Relaxed structures: P6/mmm MgB2(10-11) on Imma Zn2SnO4(100) [spinel (110)]

4 cells of MgB2(10-11) on 1 of Zn2SnO4(100), with [1-210] along [010]; the film is strained by +1.7% and −1.3% in the plane and +0.3% along its normal. The learned potential PET-MAD placed the film on the substrate, for up to three pairs of terminations. DFT then relaxed up to 6 Å on each side of the interface, with the rest of the substrate held and the rest of the film rigid, and the same atoms of each slab alone.

The interface (48 B, 24 Mg, 64 O, 16 Sn and 32 Zn atoms), relaxed in r2SCAN+rVV10:
184
Lattice="6.236 0 0 0 8.6596 0 0 0 50.4" pbc="T T F"
O 6.038 6.796 6.953
O 0.669 1.798 7.146
Sn 0.138 8.655 7.586
Zn 0.736 5.498 7.742
O 4.754 8.602 8.745
Zn 1.648 1.905 8.828
O 1.656 8.512 8.848
O 1.516 4.312 8.87
O 4.718 4.628 8.937
Zn 4.628 6.718 9.037
Zn 4.685 1.179 10.247
O 3.034 2.311 10.18
Sn 3.134 4.346 10.233
O 0.119 2.265 10.3
Sn 6.201 4.283 10.351
O 6.176 6.345 10.383
O 3.19 6.373 10.383
Zn 1.556 7.447 10.41
O 1.583 4.298 11.682
O 4.642 4.304 11.725
Zn 1.571 2.182 11.814
O 1.563 0.047 11.947
Zn 4.68 6.451 11.861
O 4.673 8.648 11.917
Sn 0 0 13.315
Sn 3.118 0 13.315
O 0.106 2.038 13.315
O 3.013 2.038 13.315
Zn 4.677 3.108 13.315
Zn 1.559 5.552 13.315
O 3.224 6.622 13.315
O 6.13 6.622 13.315
O 1.559 0.006 14.714
O 4.677 8.654 14.714
Zn 1.559 2.165 14.811
Zn 4.677 6.495 14.811
O 1.559 4.324 14.908
O 4.677 4.335 14.908
Zn 4.677 1.222 16.307
O 0.106 2.292 16.307
O 3.013 2.292 16.307
Sn 0 4.33 16.307
Sn 3.118 4.33 16.307
O 3.224 6.368 16.307
O 6.13 6.368 16.307
Zn 1.559 7.438 16.307
O 1.559 4.324 17.706
O 4.677 4.335 17.706
Zn 1.559 2.165 17.803
Zn 4.677 6.495 17.803
O 1.559 0.006 17.9
O 4.677 8.654 17.9
Sn 0 0 19.299
Sn 3.118 0 19.299
O 0.106 2.038 19.299
O 3.013 2.038 19.299
Zn 4.677 3.108 19.299
Zn 1.559 5.552 19.299
O 3.224 6.622 19.299
O 6.13 6.622 19.299
O 1.559 0.006 20.698
O 4.677 8.654 20.698
Zn 1.559 2.165 20.795
Zn 4.677 6.495 20.795
O 1.559 4.324 20.892
O 4.677 4.335 20.892
Zn 4.677 1.222 22.291
O 0.106 2.292 22.291
O 3.013 2.292 22.291
Sn 0 4.33 22.291
Sn 3.118 4.33 22.291
O 3.224 6.368 22.291
O 6.13 6.368 22.291
Zn 1.559 7.438 22.291
O 1.559 4.324 23.69
O 4.677 4.335 23.69
Zn 1.559 2.165 23.787
Zn 4.677 6.495 23.787
O 1.559 0.006 23.884
O 4.677 8.654 23.884
Sn 0 0 25.283
Sn 3.118 0 25.283
O 0.106 2.038 25.283
O 3.013 2.038 25.283
Zn 4.677 3.108 25.283
Zn 1.559 5.552 25.283
O 3.224 6.622 25.283
O 6.13 6.622 25.283
O 1.567 0.048 26.624
O 4.667 8.619 26.668
Zn 1.591 2.196 26.784
Zn 4.643 6.459 26.826
O 1.635 4.291 26.89
O 4.622 4.29 26.938
Zn 1.599 7.231 27.81
Sn 0.031 4.291 28.216
O 6.17 6.333 28.158
Zn 4.665 1.152 28.345
O 0.118 2.201 28.302
O 2.96 2.168 28.432
O 3.212 6.291 28.392
Sn 3.15 4.2 28.499
O 1.563 8.294 29.577
O 4.829 4.2 29.699
O 1.489 4.395 29.659
O 4.652 8.44 29.706
Zn 1.484 1.64 29.787
Zn 6.138 7.261 29.925
Sn 3.17 7.265 30.313
Zn 6.122 3.297 30.902
O 6.002 6.201 31.573
O 4.434 1.813 31.682
B 1.282 2.939 32.48
B 4.37 2.934 32.514
Mg 1.335 5.343 32.631
B 2.918 7.335 32.568
B 6.013 7.276 32.559
Mg 2.864 1.032 32.676
Mg 5.983 0.983 32.676
Mg 4.447 5.346 32.688
B 2.825 3.483 33.082
B 5.975 3.476 33.127
B 1.336 7.796 33.116
B 4.462 7.769 33.185
B 1.332 0.188 34.542
B 2.846 4.517 34.523
B 5.986 4.545 34.519
B 4.434 0.183 34.564
Mg 1.303 2.601 34.906
Mg 2.874 6.927 34.946
Mg 4.419 2.612 34.972
Mg 5.996 6.94 34.98
B 2.881 0.731 35.267
B 6.003 0.716 35.262
B 4.411 5.04 35.252
B 1.305 5.053 35.261
B 2.865 1.764 36.671
B 5.994 1.763 36.666
B 1.315 6.086 36.672
B 4.423 6.079 36.672
Mg 2.866 4.198 37.039
Mg 5.986 4.2 37.025
Mg 1.317 8.531 37.04
Mg 4.432 8.531 37.037
B 1.312 2.304 37.405
B 4.43 2.304 37.405
B 2.871 6.634 37.405
B 5.989 6.634 37.405
B 1.312 3.363 38.818
B 4.43 3.363 38.818
B 2.871 7.693 38.818
B 5.989 7.693 38.818
Mg 2.869 1.458 39.149
Mg 5.987 1.458 39.149
Mg 1.31 5.788 39.149
Mg 4.428 5.788 39.149
B 2.871 3.895 39.515
B 5.989 3.895 39.515
B 1.312 8.225 39.515
B 4.43 8.225 39.515
B 1.312 0.609 40.951
B 4.43 0.609 40.951
B 2.871 4.939 40.951
B 5.989 4.939 40.951
Mg 1.31 3.026 41.188
Mg 4.428 3.026 41.188
Mg 2.869 7.356 41.188
Mg 5.987 7.356 41.188
B 2.871 1.075 41.636
B 5.989 1.075 41.636
B 1.312 5.405 41.636
B 4.43 5.405 41.636
B 2.871 2.128 43.225
B 5.989 2.128 43.225
B 1.312 6.458 43.225
B 4.43 6.458 43.225
Mg 1.308 0.2 43.42
Mg 4.426 0.2 43.42
Mg 2.867 4.529 43.42
Mg 5.985 4.529 43.42
B 1.313 2.569 43.55
B 4.431 2.569 43.55
B 2.872 6.899 43.55
B 5.99 6.899 43.55

The strained slab of P6/mmm MgB2(10-11) alone (48 B and 24 Mg atoms), relaxed in r2SCAN+rVV10:
72
Lattice="6.236 0 0 0 8.6596 0 0 0 24" pbc="T T F"
B 1.324 3.143 6.481
B 4.442 3.143 6.481
B 2.884 7.473 6.481
B 6.001 7.473 6.481
Mg 2.883 1.166 6.674
Mg 6.001 1.166 6.674
Mg 1.324 5.496 6.674
Mg 4.442 5.496 6.674
B 2.883 3.553 6.804
B 6.001 3.553 6.803
B 1.324 7.883 6.803
B 4.442 7.883 6.804
B 1.325 0.245 8.452
B 4.442 0.245 8.453
B 2.884 4.575 8.453
B 6.002 4.575 8.453
Mg 1.324 2.624 8.894
Mg 4.442 2.624 8.894
Mg 2.883 6.954 8.894
Mg 6.001 6.954 8.894
B 2.884 0.71 9.112
B 6.001 0.71 9.112
B 1.325 5.04 9.112
B 4.442 5.04 9.112
B 2.884 1.768 10.579
B 6.002 1.768 10.579
B 1.325 6.098 10.579
B 4.443 6.098 10.579
Mg 2.883 4.195 10.952
Mg 6.001 4.195 10.952
Mg 1.324 8.525 10.952
Mg 4.442 8.525 10.952
B 1.324 2.295 11.295
B 4.442 2.295 11.295
B 2.883 6.625 11.295
B 6.001 6.625 11.295
B 1.324 3.353 12.709
B 4.442 3.353 12.709
B 2.883 7.683 12.709
B 6.001 7.683 12.709
Mg 2.882 1.448 13.04
Mg 6 1.448 13.04
Mg 1.323 5.778 13.04
Mg 4.441 5.778 13.04
B 2.884 3.886 13.405
B 6.002 3.886 13.405
B 1.325 8.216 13.405
B 4.443 8.216 13.405
B 1.324 0.599 14.841
B 4.442 0.599 14.841
B 2.883 4.929 14.841
B 6.001 4.929 14.841
Mg 1.323 3.017 15.079
Mg 4.441 3.017 15.079
Mg 2.882 7.347 15.079
Mg 6 7.347 15.079
B 2.884 1.066 15.527
B 6.002 1.066 15.527
B 1.325 5.396 15.527
B 4.443 5.396 15.527
B 2.884 2.119 17.115
B 6.002 2.119 17.115
B 1.325 6.448 17.115
B 4.443 6.448 17.115
Mg 1.321 0.19 17.31
Mg 4.439 0.19 17.31
Mg 2.88 4.52 17.31
Mg 5.998 4.52 17.31
B 1.326 2.559 17.44
B 4.444 2.559 17.44
B 2.885 6.889 17.44
B 6.003 6.889 17.44

The interface (48 B, 24 Mg, 64 O, 16 Sn and 32 Zn atoms), relaxed in r2SCAN+rVV10:
184
Lattice="6.236 0 0 0 8.6596 0 0 0 50.4" pbc="T T F"
O 4.678 8.449 7.204
O 1.559 8.485 7.247
Zn 4.679 6.546 7.409
Sn 0.044 0.073 8.483
Sn 3.076 0.074 8.48
O 3.232 6.504 8.627
O 6.124 6.5 8.628
O 0.079 2.069 8.714
O 3.04 2.07 8.714
Zn 1.561 5.753 8.996
Zn 4.679 2.835 9.074
O 1.56 8.603 10.002
O 4.678 8.624 9.958
Zn 1.561 2.143 10.068
Zn 4.676 6.604 10.231
O 1.56 4.321 10.286
O 4.676 4.372 10.286
Zn 4.676 1.171 11.598
Zn 1.559 7.493 11.632
O 0.1 2.283 11.66
O 3.015 2.283 11.661
Sn 3.12 4.318 11.679
Sn 6.234 4.318 11.678
O 3.209 6.367 11.662
O 6.143 6.367 11.661
O 1.559 4.324 13.061
O 4.677 4.335 13.061
Zn 1.559 2.165 13.158
Zn 4.677 6.495 13.158
O 1.559 0.006 13.254
O 4.677 8.654 13.254
Sn 0 0 14.654
Sn 3.118 0 14.654
O 0.106 2.038 14.654
O 3.013 2.038 14.654
Zn 4.677 3.108 14.654
Zn 1.559 5.552 14.654
O 3.224 6.622 14.654
O 6.13 6.622 14.654
O 1.559 0.006 16.053
Zn 1.559 2.165 16.15
Zn 4.677 6.495 16.15
O 4.677 8.654 16.053
O 1.559 4.324 16.247
O 4.677 4.335 16.247
Zn 4.677 1.222 17.646
O 0.106 2.292 17.646
O 3.013 2.292 17.646
Sn 0 4.33 17.646
Sn 3.118 4.33 17.646
O 3.224 6.368 17.646
O 6.13 6.368 17.646
Zn 1.559 7.438 17.646
O 1.559 4.324 19.045
O 4.677 4.335 19.045
Zn 1.559 2.165 19.142
Zn 4.677 6.495 19.142
O 1.559 0.006 19.239
O 4.677 8.654 19.239
Sn 0 0 20.638
Sn 3.118 0 20.638
O 0.106 2.038 20.638
O 3.013 2.038 20.638
Zn 4.677 3.108 20.638
Zn 1.559 5.552 20.638
O 3.224 6.622 20.638
O 6.13 6.622 20.638
O 1.559 0.006 22.037
O 4.677 8.654 22.037
Zn 1.559 2.165 22.134
Zn 4.677 6.495 22.134
O 1.559 4.324 22.231
O 4.677 4.335 22.231
Zn 4.677 1.222 23.63
O 0.106 2.292 23.63
O 3.013 2.292 23.63
Sn 0 4.33 23.63
Sn 3.118 4.33 23.63
O 3.224 6.368 23.63
O 6.13 6.368 23.63
Zn 1.559 7.438 23.63
O 1.559 4.324 25.029
O 4.677 4.335 25.029
Zn 1.559 2.165 25.126
Zn 4.677 6.495 25.126
O 1.559 0.006 25.223
O 4.677 8.654 25.223
O 0.098 2.029 26.607
O 3.02 2.029 26.607
Zn 4.677 3.089 26.581
Zn 1.559 5.585 26.601
O 3.238 6.62 26.637
O 6.116 6.621 26.636
Sn 3.121 8.649 26.614
Sn 6.233 8.649 26.615
O 1.559 0.019 27.988
O 4.677 0.01 28.048
Zn 1.56 2.18 28.056
O 1.559 4.279 28.171
O 4.677 4.275 28.206
Zn 4.677 6.564 28.24
Sn 0.003 4.321 29.536
Sn 3.114 4.321 29.536
Zn 4.677 1.263 29.627
O 0.116 2.295 29.613
O 3.002 2.295 29.614
O 3.176 6.29 29.576
O 6.179 6.29 29.576
Zn 1.56 7.396 29.603
Zn 1.553 0.976 30.664
O 1.556 4.192 31.128
O 4.674 4.15 31.134
B 1.554 5.186 32.245
B 4.672 5.172 32.249
Mg 4.67 7.557 32.204
B 3.106 0.806 32.272
B 6.231 0.806 32.27
Mg 3.124 3.174 32.492
Mg 6.216 3.173 32.493
Mg 1.551 7.554 32.498
B 4.669 1.274 32.78
B 1.551 1.304 32.862
B 3.118 5.655 32.878
B 6.226 5.654 32.878
B 1.552 2.407 34.292
B 4.669 2.393 34.284
B 3.122 6.686 34.279
B 6.22 6.685 34.279
Mg 3.123 0.452 34.671
Mg 6.216 0.452 34.67
Mg 1.552 4.795 34.697
Mg 4.67 4.791 34.696
B 3.114 2.895 34.994
B 6.226 2.895 34.994
B 1.553 7.246 35.024
B 4.671 7.238 35.027
B 3.113 3.951 36.424
B 6.227 3.951 36.424
B 1.552 8.268 36.402
B 4.67 8.266 36.402
Mg 1.552 2.054 36.777
Mg 4.67 2.055 36.78
Mg 3.112 6.37 36.791
Mg 6.229 6.37 36.791
B 3.111 0.15 37.158
B 6.229 0.15 37.158
B 1.552 4.48 37.158
B 4.67 4.48 37.158
B 3.111 1.208 38.572
B 6.229 1.208 38.572
B 1.552 5.538 38.572
B 4.67 5.538 38.572
Mg 3.11 3.633 38.902
Mg 6.228 3.633 38.902
Mg 1.551 7.963 38.902
Mg 4.669 7.963 38.902
B 1.553 1.741 39.268
B 4.671 1.741 39.268
B 3.112 6.071 39.268
B 6.23 6.071 39.268
B 1.552 2.784 40.704
B 4.67 2.784 40.704
B 3.111 7.114 40.704
B 6.229 7.114 40.704
Mg 3.11 0.872 40.941
Mg 6.228 0.872 40.941
Mg 1.551 5.202 40.941
Mg 4.669 5.202 40.941
B 3.112 3.251 41.389
B 6.23 3.251 41.389
B 1.553 7.58 41.389
B 4.671 7.58 41.389
B 3.112 4.303 42.978
B 6.23 4.303 42.978
B 1.553 8.633 42.978
B 4.671 8.633 42.978
Mg 1.549 2.375 43.173
Mg 4.667 2.375 43.173
Mg 3.108 6.705 43.173
Mg 6.226 6.705 43.173
B 3.113 0.414 43.303
B 6.231 0.414 43.303
B 1.554 4.744 43.303
B 4.672 4.744 43.303
